Relaxed structures: PtSSe on WSTe

In the stack, the two sheets are strained by up to about 3% to share a cell.

The stack (Pt12S25Se12Te13W13), relaxed in r2SCAN+rVV10:
75
Lattice="12.2871 0 0 -6.1436 10.641 0 0 0 23.6995" pbc="T T F"
S 7.089 0.274 7.022
S 3.78 1.092 7.022
S 0.472 1.91 7.021
S 9.451 2.728 7.022
S 6.144 3.547 7.021
S 2.836 4.365 7.022
S -0.473 5.185 7.022
S 8.506 6.002 7.022
S 5.199 6.821 7.022
S 1.889 7.639 7.022
S -1.417 8.458 7.021
S -4.726 9.277 7.021
S 4.253 10.096 7.021
W -0.001 0 8.475
W 8.979 0.818 8.478
W 5.671 1.638 8.478
W 2.362 2.456 8.477
W -0.946 3.274 8.477
W 8.034 4.093 8.478
W 4.726 4.91 8.478
W 1.417 5.73 8.478
W -1.889 6.549 8.477
W 7.089 7.367 8.476
W 3.781 8.184 8.476
W 0.473 9.004 8.478
W -2.835 9.824 8.476
Te 3.778 1.095 10.349
Te 0.468 1.91 10.347
Te 8.51 6.005 10.349
Te 5.202 6.819 10.347
Te -1.417 8.461 10.349
Te -4.725 9.279 10.342
Te 4.252 10.091 10.345
Te 7.088 0.272 10.352
Te 9.45 2.727 10.351
Te 6.145 3.548 10.352
Te 2.834 4.366 10.352
Te -0.473 5.185 10.352
Te 1.891 7.637 10.351
Se 4.408 0.168 14.09
Se 10.549 0.174 14.093
Se 1.339 1.944 14.092
Se 7.477 1.944 14.087
Se -1.737 3.717 14.088
Se 4.407 3.717 14.087
Se 1.335 5.491 14.086
Se 7.475 5.488 14.089
Se -1.739 7.261 14.089
Se 4.402 7.266 14.091
Se -4.81 9.036 14.096
Se 1.333 9.04 14.087
Pt 0.31 0.17 15.48
Pt 6.454 0.17 15.479
Pt 3.382 1.943 15.479
Pt 9.525 1.944 15.479
Pt 0.31 3.718 15.478
Pt 6.453 3.717 15.479
Pt -2.762 5.49 15.478
Pt 3.381 5.49 15.478
Pt 0.31 7.263 15.477
Pt 6.453 7.263 15.48
Pt -2.761 9.037 15.48
Pt 3.381 9.038 15.479
S 2.358 0.17 16.728
S 8.501 0.171 16.729
S -0.714 1.944 16.729
S 5.431 1.944 16.73
S 2.358 3.716 16.729
S 8.501 3.716 16.729
S -0.714 5.49 16.728
S 5.429 5.49 16.729
S -3.786 7.264 16.729
S 2.358 7.265 16.729
S -0.713 9.037 16.729
S 5.429 9.037 16.729
